Relaxed structures: P4/mmm MnPt(101) on P63/mmc Ru(0001)

1 cell of MnPt(101) on 4 of Ru(0001), with [11-1] along [11-20]; the film is strained by +1.3% and −4.5% in the plane and +1.7% along its normal. The learned potential PET-MAD placed the film on the substrate, for up to three pairs of terminations. DFT then relaxed up to 6 Å on each side of the interface, with the rest of the substrate held and the rest of the film rigid, and the same atoms of each slab alone.

The strained slab of P4/mmm MnPt(101) alone (12 Mn and 12 Pt atoms), relaxed in r2SCAN+rVV10:
24
Lattice="5.3983 0 0 -2.6992 4.6751 0 0 0 25.6" pbc="T T F"
Mn 2.668 1.574 7.122
Mn -1.38 3.911 7.122
Pt -0.009 1.561 7.238
Pt 1.341 3.898 7.238
Mn 5.176 0.126 9.413
Mn 1.127 2.464 9.413
Pt 2.46 0.136 9.451
Pt 3.809 2.473 9.451
Pt 1.016 0.969 11.697
Mn 3.718 0.968 11.684
Mn -0.331 3.305 11.684
Pt 2.366 3.307 11.697
Pt -0.442 1.812 13.937
Mn 2.257 1.812 13.937
Mn -1.792 4.149 13.937
Pt 0.908 4.149 13.937
Pt 2.089 0.35 16.209
Mn 4.788 0.35 16.209
Mn 0.739 2.688 16.209
Pt 3.439 2.688 16.209
Pt 0.571 1.227 18.482
Mn 3.27 1.227 18.482
Mn -0.778 3.564 18.482
Pt 1.921 3.564 18.482
